Relaxed surfaces of Pb2BrIF2 (P4/nmm)

Miller indices refer to the conventional cell with roughly a = 4.2 Å, c = 16.4 Å. A slab's termination, or an adsorbate's site, needn't be the most stable one. Unless it was free, the lattice is the bulk crystal's, which may come from another functional.

A (001) slab (2 Br, 4 F, 2 I and 4 Pb atoms), relaxed in r2SCAN+rVV10:
12
Lattice="4.202 0 0 0 4.202 0 0 0 28.0533" pbc="T T F"
I 1.051 1.051 7.278
Pb 3.152 3.152 8.857
F 3.152 1.051 10.29
F 1.051 3.152 10.29
Pb 1.051 1.051 11.728
Br 3.152 3.152 12.902
Br 1.051 1.051 15.151
Pb 3.152 3.152 16.325
F 3.152 1.051 17.763
F 1.051 3.152 17.763
Pb 1.051 1.051 19.196
I 3.152 3.152 20.776

A (001) slab (2 Br, 4 F, 2 I and 4 Pb atoms), relaxed in r2SCAN+rVV10:
12
Lattice="4.202 0 0 0 4.202 0 0 0 28.7554" pbc="T T F"
Br 1.051 1.051 7.252
Pb 3.152 3.152 8.49
F 3.152 1.051 9.92
F 1.051 3.152 9.92
Pb 1.051 1.051 11.352
I 3.152 3.152 12.902
I 1.051 1.051 15.853
Pb 3.152 3.152 17.403
F 3.152 1.051 18.835
F 1.051 3.152 18.835
Pb 1.051 1.051 20.265
Br 3.152 3.152 21.503

A (001) slab (4 Br, 8 F, 4 I and 8 Pb atoms), relaxed in r2SCAN+rVV10 with the first 12 atoms held:
24
Lattice="4.202 0 0 0 4.202 0 0 0 44.6171" pbc="T T F"
Br 1.051 1.051 15.141
Pb 3.152 3.152 16.336
F 3.152 1.051 17.805
F 1.051 3.152 17.805
Pb 1.051 1.051 19.268
I 3.152 3.152 20.843
I 1.051 1.051 23.774
Pb 3.152 3.152 25.349
F 3.152 1.051 26.812
F 1.051 3.152 26.812
Pb 1.051 1.051 28.281
Br 3.152 3.152 29.476
I 1.051 1.051 7.278
Pb 3.152 3.152 8.857
F 3.152 1.051 10.29
F 1.051 3.152 10.29
Pb 1.051 1.051 11.728
Br 3.152 3.152 12.902
Br 1.051 1.051 31.715
Pb 3.152 3.152 32.889
F 3.152 1.051 34.327
F 1.051 3.152 34.327
Pb 1.051 1.051 35.76
I 3.152 3.152 37.34
